Relaxed crystal structures

Lu5Pb3 (P63/mcm), relaxed in r2SCAN+rVV10:
{"group": "P6_3/mcm", "cell": {"a": 8.767, "c": 6.395}, "sites": [["Lu", "4d", "1/3", "2/3", 0], ["Lu", "6g", 0.2359, 0, 0.25], ["Pb", "6g", 0.6059, 0, 0.25]]}

LuPb2 (I4/mmm), relaxed in r2SCAN+rVV10:
{"group": "I4/mmm", "cell": {"a": 3.901, "c": 10.784}, "sites": [["Lu", "2a", 0, 0, 0], ["Pb", "4e", 0, 0, 0.3377]]}

LuMgPb (I4/mmm), relaxed in r2SCAN+rVV10:
{"group": "I4/mmm", "cell": {"a": 4.354, "c": 15.716}, "sites": [["Mg", "4c", 0, 0.5, 0], ["Lu", "4e", 0, 0, 0.3353], ["Pb", "4e", 0, 0, 0.1401]]}

LuPbBi (P4/nmm), relaxed in r2SCAN+rVV10:
{"group": "P4/nmm", "origin": 2, "cell": {"a": 4.446, "c": 8.698}, "sites": [["Pb", "2a", 0.75, 0.25, 0], ["Lu", "2c", 0.25, 0.25, 0.3086], ["Bi", "2c", 0.25, 0.25, 0.6649]]}

Lu2Ni2Pb (Cmmm), relaxed in r2SCAN+rVV10:
{"group": "Cmmm", "cell": {"a": 3.908, "b": 13.87, "c": 3.553}, "sites": [["Lu", "4j", 0, 0.3584, 0.5], ["Ni", "4i", 0, 0.1996, 0], ["Pb", "2a", 0, 0, 0]]}

Lu2Cu2Pb (Cmmm), relaxed in r2SCAN+rVV10:
{"group": "Cmmm", "cell": {"a": 4.243, "b": 13.524, "c": 3.522}, "sites": [["Lu", "4j", 0, 0.3637, 0.5], ["Cu", "4i", 0, 0.2039, 0], ["Pb", "2a", 0, 0, 0]]}

Lu2Pd2Pb (P4/mbm), relaxed in r2SCAN+rVV10:
{"group": "P4/mbm", "cell": {"a": 7.708, "c": 3.524}, "sites": [["Lu", "4h", 0.1698, 0.6698, 0.5], ["Pd", "4g", 0.3735, 0.8735, 0], ["Pb", "2a", 0, 0, 0]]}

Lu2Rh2Pb (Cmmm), relaxed in PBEsol:
{"group": "Cmmm", "cell": {"a": 4.034, "b": 14.576, "c": 3.58}, "sites": [["Lu", "4j", 0, 0.3516, 0.5], ["Rh", "4i", 0, 0.1859, 0], ["Pb", "2a", 0, 0, 0]]}

Lu2Ni2Pb (I41/amd), relaxed in r2SCAN+rVV10:
{"group": "I4_1/amd", "origin": 1, "cell": {"a": 3.716, "c": 27.935}, "sites": [["Pb", "4a", 0, 0, 0], ["Ni", "8e", 0, 0, 0.0994], ["Lu", "8e", 0, 0, 0.4297]]}

Lu2Ni2Pb (Cmmm), relaxed in r2SCAN+rVV10:
{"group": "Cmmm", "cell": {"a": 3.644, "b": 41.87, "c": 3.795}, "sites": [["Pb", "2a", 0, 0, 0], ["Pb", "4j", 0, 0.1665, 0.5], ["Ni", "4i", 0, 0.0663, 0], ["Ni", "4j", 0, 0.1001, 0.5], ["Ni", "4j", 0, 0.2327, 0.5], ["Lu", "4j", 0, 0.4529, 0.5], ["Lu", "4i", 0, 0.3804, 0], ["Lu", "4i", 0, 0.2865, 0]]}

Lu2Pd2Pb (Cmmm), relaxed in r2SCAN+rVV10:
{"group": "Cmmm", "cell": {"a": 4.25, "b": 14.544, "c": 3.469}, "sites": [["Lu", "4j", 0, 0.3637, 0.5], ["Pd", "4i", 0, 0.1926, 0], ["Pb", "2a", 0, 0, 0]]}

Lu4Ni4Pb3 (Immm), relaxed in r2SCAN+rVV10:
{"group": "Immm", "cell": {"a": 4.126, "b": 30.016, "c": 3.584}, "sites": [["Pb", "2a", 0, 0, 0], ["Pb", "4h", 0, 0.2769, 0.5], ["Ni", "4g", 0, 0.0898, 0], ["Ni", "4h", 0, 0.3655, 0.5], ["Lu", "4g", 0, 0.4363, 0], ["Lu", "4h", 0, 0.1583, 0.5]]}

Lu3Ni3Pb2 (Cmcm), relaxed in r2SCAN+rVV10:
{"group": "Cmcm", "cell": {"a": 3.559, "b": 43.812, "c": 4.079}, "sites": [["Lu", "4c", 0, 0.4665, 0.25], ["Lu", "4c", 0, 0.379, 0.25], ["Lu", "4c", 0, 0.6865, 0.25], ["Ni", "4c", 0, 0.0153, 0.25], ["Ni", "4c", 0, 0.1391, 0.25], ["Ni", "4c", 0, 0.8298, 0.25], ["Pb", "4c", 0, 0.0774, 0.25], ["Pb", "4c", 0, 0.7687, 0.25]]}

LuPb (Cmcm), relaxed in PBEsol:
{"group": "Cmcm", "cell": {"a": 4.364, "b": 11.316, "c": 4.319}, "sites": [["Lu", "4c", 0, 0.1266, 0.25], ["Pb", "4c", 0, 0.3953, 0.25]]}
